Relaxed structures from a DFT study of interstitial H in amorphous In-Ga-Zn oxide (In:Ga:Zn = 5:1:3)

They can include metastable forms and reference structures, such as a clean host or a free molecule. Learned potentials proposed many of the starting structures, and made any amorphous part.

A periodic cell (Ga8HIn40O96Zn24, charge -1), relaxed in r2SCAN:
169
Lattice="12.9606 0 0 0 12.9606 0 0 0 12.9606" pbc="T T T"
O 10.49 2.227 0.096
O 2.074 4.776 0.429
In 2.261 6.943 0.396
In 11.5 0.365 0.492
In 6.532 4.035 0.511
Zn 7.995 11.76 0.45
Zn 11.26 3.92 0.726
O 4.508 10.352 0.663
O 0.484 0.933 0.892
Ga 3.623 3.527 0.885
O 4.722 5.067 0.921
O 6.616 7.724 0.866
O 8.892 9.977 0.879
O 10.533 5.751 1.084
O 6.448 12.746 1.234
O 5.3 2.46 1.34
Zn 0.954 11.808 1.3
O 9.834 12.357 1.324
O 11.645 9.014 1.563
O 2.791 12.622 1.63
Zn 3.015 9.527 1.718
O 0.684 6.761 1.798
Ga 10.413 10.523 1.919
Zn 11.702 7.037 1.988
O 3.51 7.549 2.047
O 12.42 3.638 2.213
Zn 1.781 1.333 2.307
In 1.115 4.738 2.295
O 7.284 4.919 2.311
In 5.438 6.454 2.316
Zn 5.416 11.297 2.26
In 7.831 8.797 2.399
O 2.711 3.085 2.484
Zn 9.202 5.489 2.483
O 1.472 10.39 2.621
Zn 9.416 0.694 2.683
In 6.009 1.203 2.848
O 11.945 11.319 2.771
O 11.22 1.288 3.097
O 7.988 1.773 3.324
O 4.02 10.193 3.348
O 9.502 9.851 3.426
O 6.811 10.444 3.397
O 8.828 7.133 3.451
In 12.8 9.412 3.516
Ga 11.579 2.975 3.691
O 6.24 7.777 3.711
In 2.796 11.887 3.726
Zn 7.352 3.653 3.771
O 10.079 4.099 3.846
O 4.941 12.726 3.791
In 2.675 7.183 3.924
O 11.713 7.497 3.932
O 1.163 0.437 3.957
O 1.761 5.32 4.141
O 4.454 5.7 4.14
In 3.891 3.704 4.256
In 11.736 12.581 4.35
O 5.703 2.702 4.393
O 9.605 12.588 4.489
In 5.293 9.377 4.731
O 1.135 8.237 4.833
In 8.31 10.993 4.838
In 10.047 8.336 4.865
O 12.721 2.885 5.144
Zn 8.486 1.047 5.193
In 7.492 6.849 5.201
O 11.522 9.925 5.292
O 2.437 2.862 5.426
O 7.514 4.733 5.41
Ga 0.916 1.439 5.515
O 3.789 8.089 5.528
O 8.059 8.981 5.56
Zn 12.638 7.095 5.656
O 3.165 12.175 5.744
In 9.646 4.558 5.793
In 1.135 4.469 5.931
In 5.187 12.557 5.922
O 7.323 12.601 5.935
O 12.448 0.211 6.162
O 12.209 5.34 6.269
O 9.479 6.678 6.267
O 8.585 2.488 6.368
In 4.427 6.178 6.386
O 5.559 10.471 6.511
O 4.602 4.116 6.638
O 1.155 10.514 6.624
In 6.475 3.139 6.714
O 2.323 6.237 6.834
O 6.205 7.114 6.826
In 2.081 8.586 6.8
Ga 12.391 9.99 6.9
O 5.19 1.377 7.097
Zn 3.487 2.456 7.131
O 1.786 1.288 7.178
Zn 7.249 9.54 7.242
O 12.883 8.227 7.375
O 8.795 10.691 7.481
In 1.968 12.161 7.492
O 9.96 4.303 7.81
Zn 8.033 12.421 7.83
Zn 11.648 12.943 7.94
O 1.197 4.02 8.13
In 12.05 4.412 8.19
O 11.55 10.94 8.204
In 9.226 2.385 8.434
In 9.65 6.423 8.465
O 3.09 9.098 8.524
O 9.714 0.334 8.558
O 3.703 12.108 8.605
In 4.757 10.348 8.701
O 7.119 2.854 8.751
O 10.334 8.361 8.838
Ga 9.966 10.138 8.767
O 11.882 2.429 8.868
In 2.301 5.728 8.881
O 6.467 9.197 8.944
In 6.284 7.159 8.959
O 6.508 12.274 9.01
O 0.468 12.845 8.989
In 1.129 1.967 9.058
O 4.385 6.278 9.083
In 4.948 0.718 9.189
O 3.413 2.177 9.225
O 7.814 5.818 9.199
O 11.57 6.04 9.297
In 12.378 7.984 9.544
O 1.342 7.228 9.882
O 9.398 2.784 10.49
In 7.462 4.067 10.471
O 0.402 9.805 10.524
O 9.788 10.675 10.505
Zn 9.81 12.603 10.491
In 2.398 8.879 10.588
O 2.719 4.863 10.743
H 9.689 5.208 10.725
Zn 3.844 3.214 10.779
In 0.129 11.871 10.808
O 4.108 10.128 10.879
Zn 6.837 11.915 10.866
In 11.5 2.559 10.996
Ga 4.448 5.966 10.973
O 0.754 2.452 11.052
O 5.399 4.384 11.14
O 6.105 7.238 11.146
O 11.496 0.365 11.242
O 5.131 0.074 11.338
O 1.966 12.505 11.605
Zn 1.083 4.323 11.721
O 11.995 7.669 11.662
In 10.613 6.18 11.822
Zn 8.859 9.605 11.815
O 8.351 12.873 11.758
O 3.661 7.398 11.867
O 9.057 7.721 11.923
O 6.997 10.345 11.943
O 12.098 4.426 11.952
Zn 8.812 1.764 12.135
O 7.068 2.502 12.157
In 5.392 8.997 12.209
O 7.867 5.134 12.348
Ga 7.516 6.91 12.329
In 3.715 11.767 12.292
Zn 1.713 1.314 12.354
O 3.353 2.353 12.462
In 12.708 9.27 12.691
Zn 5.767 1.165 12.794
O 1.816 8.991 12.9
O 12.532 11.366 12.894

A periodic cell (Ga8HIn40O96Zn24, charge -1), relaxed in HSE06:
169
Lattice="12.9606 0 0 0 12.9606 0 0 0 12.9606" pbc="T T T"
O 10.517 2.211 0.074
In 11.511 0.341 0.431
O 2.084 4.787 0.432
In 2.275 6.941 0.41
In 6.53 4.035 0.512
Zn 8.008 11.787 0.454
O 4.477 10.37 0.612
Zn 11.294 3.904 0.728
O 0.464 0.937 0.895
Ga 3.625 3.523 0.891
O 4.731 5.058 0.942
O 6.608 7.723 0.872
O 8.878 10.008 0.895
O 10.547 5.743 1.097
O 6.444 12.753 1.227
O 5.302 2.461 1.332
Zn 1.011 11.83 1.256
O 9.869 12.376 1.327
O 11.646 9.034 1.552
Zn 3 9.545 1.706
O 2.764 12.68 1.747
O 0.693 6.754 1.79
Ga 10.412 10.531 1.932
Zn 11.716 7.054 1.99
O 3.507 7.555 2.058
O 12.424 3.659 2.247
Zn 5.39 11.315 2.241
In 1.12 4.746 2.289
O 7.287 4.914 2.3
In 5.431 6.453 2.321
Zn 1.726 1.348 2.357
In 7.828 8.793 2.391
O 2.7 3.099 2.484
Zn 9.205 5.495 2.497
O 1.452 10.396 2.614
Zn 9.435 0.722 2.682
In 5.995 1.207 2.835
O 11.911 11.306 2.839
O 11.198 1.342 3.172
O 7.967 1.771 3.316
O 4.01 10.219 3.329
O 9.49 9.838 3.419
O 6.795 10.423 3.365
O 8.809 7.144 3.454
In 12.785 9.434 3.53
Ga 11.584 3.023 3.736
O 6.227 7.767 3.717
In 2.774 11.898 3.742
Zn 7.31 3.657 3.766
O 4.971 12.726 3.796
O 10.084 4.133 3.881
In 2.656 7.185 3.915
O 11.703 7.519 3.927
O 1.119 0.451 4.008
O 1.754 5.332 4.131
O 4.438 5.684 4.131
In 3.873 3.696 4.24
O 5.669 2.702 4.367
In 11.724 12.629 4.355
O 9.588 12.583 4.473
In 5.27 9.378 4.694
O 1.133 8.251 4.823
In 8.29 10.991 4.782
In 10.036 8.338 4.862
Zn 8.454 1.038 5.177
O 12.724 2.919 5.184
In 7.487 6.868 5.206
O 11.516 9.866 5.333
O 2.441 2.884 5.441
O 7.482 4.746 5.401
Ga 0.881 1.458 5.549
O 3.778 8.089 5.5
O 8.061 8.998 5.551
Zn 12.631 7.121 5.653
O 3.178 12.175 5.743
In 9.574 4.554 5.801
In 1.163 4.494 5.936
In 5.199 12.551 5.901
O 7.328 12.562 5.926
O 12.41 0.236 6.177
O 12.264 5.368 6.284
In 4.432 6.169 6.336
O 9.462 6.674 6.271
O 8.531 2.477 6.369
O 5.537 10.458 6.479
O 1.155 10.522 6.637
In 6.462 3.143 6.731
O 4.617 4.12 6.656
O 2.357 6.234 6.834
O 6.194 7.081 6.822
In 2.072 8.584 6.778
Ga 12.397 9.984 6.924
O 5.195 1.362 7.084
Zn 3.493 2.46 7.132
O 1.785 1.285 7.182
Zn 7.244 9.566 7.229
O 12.909 8.232 7.394
O 8.796 10.667 7.537
In 1.979 12.166 7.484
O 9.976 4.281 7.782
Zn 8.059 12.411 7.817
Zn 11.655 12.936 7.958
O 1.218 4.026 8.13
In 12.066 4.405 8.158
O 11.554 10.936 8.224
In 9.205 2.398 8.432
In 9.669 6.414 8.463
O 3.059 9.059 8.509
O 9.717 0.362 8.557
In 4.718 10.285 8.644
O 3.698 12.06 8.62
O 7.132 2.902 8.75
Ga 9.982 10.117 8.795
O 11.922 2.45 8.881
In 2.322 5.726 8.873
In 6.283 7.138 8.949
O 10.356 8.344 8.854
O 6.425 9.171 8.904
O 6.534 12.305 8.999
O 0.505 12.838 9.002
In 1.136 1.973 9.058
O 4.39 6.286 9.106
In 4.943 0.68 9.156
O 3.434 2.144 9.226
O 7.84 5.842 9.214
O 11.575 6.018 9.264
In 12.385 7.946 9.549
O 1.34 7.193 9.891
O 9.415 2.803 10.475
In 7.462 4.083 10.477
O 0.421 9.794 10.528
O 9.781 10.668 10.52
Zn 9.824 12.595 10.482
In 2.387 8.836 10.583
O 2.728 4.854 10.728
Zn 3.848 3.207 10.774
H 9.716 5.231 10.751
O 4.111 10.062 10.831
In 0.159 11.854 10.803
Zn 6.87 11.912 10.841
In 11.515 2.568 10.986
Ga 4.447 5.958 10.977
O 0.771 2.429 11.052
O 5.404 4.385 11.138
O 6.112 7.245 11.146
O 11.521 0.353 11.211
O 5.144 0.079 11.31
Zn 1.102 4.306 11.722
O 11.987 7.677 11.659
O 1.962 12.454 11.7
Zn 8.849 9.606 11.839
O 8.367 12.88 11.754
In 10.609 6.196 11.866
O 3.667 7.382 11.88
O 6.978 10.34 11.928
O 12.113 4.412 11.955
O 9.055 7.725 11.991
Zn 8.825 1.78 12.11
In 3.766 11.71 12.143
O 7.08 2.512 12.167
In 5.396 8.983 12.202
O 7.847 5.135 12.342
Ga 7.508 6.908 12.334
Zn 1.724 1.305 12.373
O 3.351 2.362 12.465
In 12.715 9.267 12.69
Zn 5.784 1.161 12.784
O 1.809 8.963 12.89
O 12.547 11.359 12.887

A periodic cell (Ga8HIn40O96Zn24, charge -1), relaxed in r2SCAN:
169
Lattice="12.9606 0 0 0 12.9606 0 0 0 12.9606" pbc="T T T"
O 10.427 2.175 0.145
In 2.19 6.927 0.388
Zn 8.005 11.722 0.419
In 11.487 0.327 0.513
In 6.589 4.042 0.469
O 2.114 4.685 0.53
O 4.534 10.323 0.636
Zn 11.14 3.927 0.725
O 6.752 7.672 0.811
O 8.968 9.907 0.811
O 0.478 0.895 0.856
Ga 3.655 3.506 0.907
O 4.773 5.058 0.858
O 10.619 5.83 1.114
O 6.461 12.738 1.217
Zn 0.901 11.719 1.277
O 9.801 12.323 1.319
O 5.347 2.482 1.367
O 2.777 12.553 1.549
O 11.7 8.963 1.633
Zn 3.029 9.521 1.687
Ga 10.443 10.496 1.891
O 3.549 7.564 1.983
O 0.855 6.749 2.089
Zn 11.835 6.982 2.11
O 12.385 3.671 2.173
Zn 5.427 11.303 2.231
Zn 1.792 1.273 2.252
O 7.348 4.91 2.269
In 5.449 6.452 2.259
In 1.166 4.626 2.383
In 7.857 8.786 2.365
O 2.761 2.994 2.522
Zn 9.249 5.522 2.484
O 1.5 10.377 2.635
Zn 9.418 0.684 2.662
O 11.977 11.363 2.674
In 6.048 1.197 2.848
O 11.22 1.288 3.083
O 8.017 1.786 3.32
O 4.036 10.223 3.315
O 9.501 9.873 3.4
O 6.823 10.437 3.362
O 8.839 7.15 3.452
In 12.824 9.41 3.496
Ga 11.575 2.979 3.665
Zn 7.37 3.668 3.745
O 6.249 7.764 3.668
In 2.796 11.891 3.708
In 2.571 7.144 3.794
O 4.929 12.744 3.767
O 1.157 0.434 3.927
O 10.11 4.137 3.862
O 11.696 7.477 4.011
O 4.46 5.652 4.056
O 1.8 5.239 4.237
In 3.9 3.659 4.292
In 11.747 12.561 4.314
O 5.746 2.685 4.434
O 9.615 12.592 4.484
In 5.289 9.362 4.678
O 1.131 8.231 4.83
In 8.293 11.02 4.822
In 10.033 8.37 4.852
O 12.73 2.904 5.114
Zn 8.535 1.079 5.189
In 7.489 6.845 5.176
O 11.546 10.026 5.195
O 7.528 4.727 5.401
O 3.769 8.058 5.415
Ga 0.928 1.446 5.492
O 2.43 2.835 5.466
O 8.046 8.991 5.542
Zn 12.651 7.066 5.656
O 3.127 12.289 5.725
In 9.666 4.556 5.822
In 5.165 12.582 5.905
O 7.301 12.665 5.899
In 1.111 4.439 6.024
O 12.47 0.191 6.135
O 9.463 6.69 6.246
In 4.413 6.168 6.255
O 8.698 2.524 6.359
O 12.228 5.378 6.444
O 5.519 10.478 6.465
O 4.587 4.115 6.614
O 1.216 10.524 6.609
In 6.474 3.129 6.671
In 2.127 8.576 6.749
O 6.187 7.073 6.806
Ga 12.429 10.064 6.785
O 2.344 6.245 6.867
O 5.172 1.377 7.131
O 1.715 1.336 7.224
Zn 3.474 2.441 7.164
Zn 7.212 9.575 7.203
O 12.873 8.282 7.277
O 8.746 10.775 7.383
In 1.932 12.214 7.484
Zn 7.982 12.495 7.81
O 9.971 4.417 7.875
Zn 11.635 12.954 7.905
O 11.553 10.949 8.114
O 1.144 4.075 8.233
In 9.291 2.432 8.432
In 12.023 4.563 8.409
In 9.564 6.515 8.421
O 9.713 0.353 8.547
O 3.081 9.043 8.526
O 10.317 8.435 8.616
Ga 9.93 10.217 8.646
O 3.665 12.085 8.588
O 7.164 2.88 8.674
In 4.726 10.331 8.7
O 11.824 2.518 8.912
In 2.368 5.733 8.901
In 6.265 7.148 8.944
O 6.456 9.191 8.903
O 6.48 12.271 9.006
O 0.409 12.874 9.007
In 1.075 2.008 9.112
O 4.4 6.284 9.147
In 4.888 0.685 9.219
O 3.376 2.177 9.256
O 7.836 5.854 9.286
In 12.331 8.154 9.311
O 11.386 6.188 9.611
O 1.234 7.252 9.783
In 7.423 4.021 10.435
O 0.335 9.759 10.436
O 9.78 10.654 10.41
O 9.352 2.84 10.497
Zn 9.8 12.584 10.471
In 2.387 8.879 10.608
Zn 3.807 3.233 10.812
O 2.732 4.896 10.785
In 0.108 11.854 10.818
O 4.107 10.129 10.867
Zn 6.815 11.892 10.865
In 11.432 2.52 11.036
Ga 4.466 5.968 11.031
O 0.707 2.555 11.117
O 5.409 4.374 11.14
H 0.796 6.727 11.13
O 6.157 7.226 11.156
O 5.113 0.032 11.348
O 11.47 0.353 11.255
O 1.956 12.53 11.537
O 9.221 7.623 11.71
O 8.347 12.849 11.727
Zn 0.998 4.425 11.824
Zn 8.915 9.55 11.759
O 11.785 4.421 11.891
In 11.101 6.479 11.917
O 3.657 7.427 11.867
O 7.051 10.298 11.912
Zn 8.771 1.741 12.134
O 7.027 2.47 12.127
O 0.526 6.415 12.057
Ga 7.651 6.866 12.242
In 5.418 8.975 12.187
Zn 1.707 1.333 12.329
O 7.986 5.081 12.265
In 3.663 11.758 12.326
O 3.407 2.296 12.485
In 12.568 9.136 12.59
Zn 5.696 1.173 12.796
O 12.497 11.287 12.849
O 1.735 9.029 12.853

A periodic cell (Ga8HIn40O96Zn24, charge -1), relaxed in HSE06:
169
Lattice="12.9606 0 0 0 12.9606 0 0 0 12.9606" pbc="T T T"
O 10.455 2.166 0.117
In 11.491 0.303 0.434
In 2.191 6.923 0.389
Zn 8.023 11.739 0.422
In 6.591 4.041 0.477
O 2.134 4.684 0.546
O 4.505 10.334 0.593
Zn 11.177 3.925 0.727
O 6.746 7.673 0.819
O 8.961 9.936 0.824
O 0.451 0.893 0.862
Ga 3.661 3.497 0.919
O 4.789 5.045 0.886
O 10.63 5.83 1.129
O 6.464 12.738 1.216
Zn 0.899 11.724 1.291
O 9.838 12.342 1.32
O 5.35 2.475 1.363
O 11.707 8.993 1.647
O 2.737 12.579 1.637
Zn 3.016 9.531 1.679
Ga 10.448 10.509 1.905
O 3.537 7.566 1.992
O 0.862 6.742 2.084
Zn 11.842 7.005 2.113
O 12.393 3.691 2.207
Zn 5.41 11.314 2.214
Zn 1.752 1.278 2.287
O 7.362 4.899 2.261
In 5.433 6.457 2.266
In 1.177 4.632 2.381
In 7.856 8.783 2.356
O 2.757 3 2.531
Zn 9.252 5.535 2.497
O 1.486 10.363 2.647
Zn 9.444 0.714 2.659
O 11.968 11.369 2.726
In 6.04 1.199 2.84
O 11.199 1.345 3.167
O 8 1.78 3.311
O 4.033 10.244 3.295
O 6.813 10.414 3.332
O 9.494 9.87 3.394
O 8.819 7.166 3.458
In 12.804 9.432 3.517
Ga 11.585 3.03 3.711
Zn 7.335 3.67 3.741
O 6.234 7.755 3.676
In 2.785 11.898 3.712
In 2.538 7.151 3.783
O 4.953 12.745 3.77
O 10.117 4.172 3.901
O 1.135 0.45 3.971
O 4.451 5.634 4.05
O 11.68 7.489 4.015
O 1.792 5.252 4.231
In 3.891 3.65 4.29
In 11.736 12.611 4.321
O 5.726 2.683 4.422
O 9.601 12.583 4.469
In 5.263 9.359 4.648
O 1.119 8.241 4.826
In 10.022 8.377 4.847
In 8.274 11.017 4.769
Zn 8.505 1.067 5.172
O 12.741 2.94 5.151
In 7.483 6.867 5.182
O 11.534 9.983 5.227
O 7.498 4.745 5.392
O 3.749 8.056 5.388
Ga 0.908 1.47 5.519
O 2.435 2.857 5.486
O 8.054 9.011 5.536
Zn 12.636 7.087 5.66
O 3.142 12.271 5.717
In 9.592 4.555 5.829
In 5.173 12.573 5.888
O 7.304 12.623 5.891
In 1.138 4.465 6.032
O 12.441 0.22 6.143
In 4.414 6.165 6.212
O 9.446 6.69 6.256
O 8.632 2.514 6.359
O 5.499 10.464 6.432
O 12.285 5.406 6.473
O 4.599 4.123 6.622
O 1.209 10.532 6.618
In 6.458 3.133 6.678
In 2.113 8.575 6.73
O 6.171 7.057 6.796
Ga 12.427 10.063 6.805
O 2.374 6.242 6.866
O 5.178 1.363 7.117
O 1.72 1.329 7.227
Zn 3.483 2.445 7.171
Zn 7.201 9.605 7.192
O 12.887 8.291 7.294
O 8.746 10.748 7.445
In 1.946 12.216 7.471
O 9.988 4.394 7.846
Zn 8.005 12.484 7.801
Zn 11.644 12.955 7.918
O 11.55 10.953 8.125
O 1.168 4.075 8.236
In 9.256 2.445 8.427
In 12.041 4.555 8.387
In 9.591 6.502 8.42
O 9.715 0.385 8.541
O 3.043 9.019 8.51
O 10.342 8.418 8.649
O 3.671 12.05 8.582
O 7.163 2.932 8.674
Ga 9.947 10.194 8.677
In 4.682 10.276 8.657
O 11.864 2.537 8.928
In 2.388 5.731 8.892
In 6.268 7.135 8.93
O 6.408 9.172 8.868
O 6.508 12.312 9.007
O 0.441 12.867 9.013
In 1.082 2.009 9.113
In 4.888 0.653 9.193
O 4.406 6.3 9.159
O 3.397 2.145 9.26
O 7.855 5.877 9.279
In 12.349 8.123 9.319
O 11.398 6.163 9.587
O 1.244 7.228 9.781
In 7.422 4.042 10.44
O 0.349 9.75 10.417
O 9.786 10.652 10.43
O 9.358 2.851 10.479
Zn 9.807 12.582 10.457
In 2.372 8.844 10.608
Zn 3.82 3.22 10.813
O 2.757 4.884 10.763
O 4.095 10.083 10.83
In 0.128 11.832 10.805
Zn 6.837 11.89 10.853
In 11.44 2.54 11.026
Ga 4.468 5.964 11.026
O 0.716 2.545 11.118
O 5.416 4.378 11.137
H 0.822 6.693 11.137
O 11.492 0.35 11.217
O 6.162 7.234 11.152
O 5.115 0.027 11.334
O 1.952 12.502 11.579
O 9.218 7.616 11.748
O 8.363 12.854 11.728
Zn 1.036 4.408 11.821
Zn 8.914 9.544 11.775
O 11.773 4.432 11.891
In 11.121 6.5 11.939
O 3.666 7.415 11.877
O 7.038 10.288 11.898
Zn 8.781 1.757 12.111
O 7.036 2.48 12.14
O 0.573 6.368 12.053
Ga 7.642 6.868 12.246
In 5.417 8.968 12.171
In 3.688 11.711 12.217
Zn 1.708 1.321 12.348
O 7.959 5.085 12.261
O 3.401 2.301 12.493
In 12.555 9.121 12.587
Zn 5.715 1.164 12.791
O 1.718 9.003 12.83
O 12.504 11.275 12.835
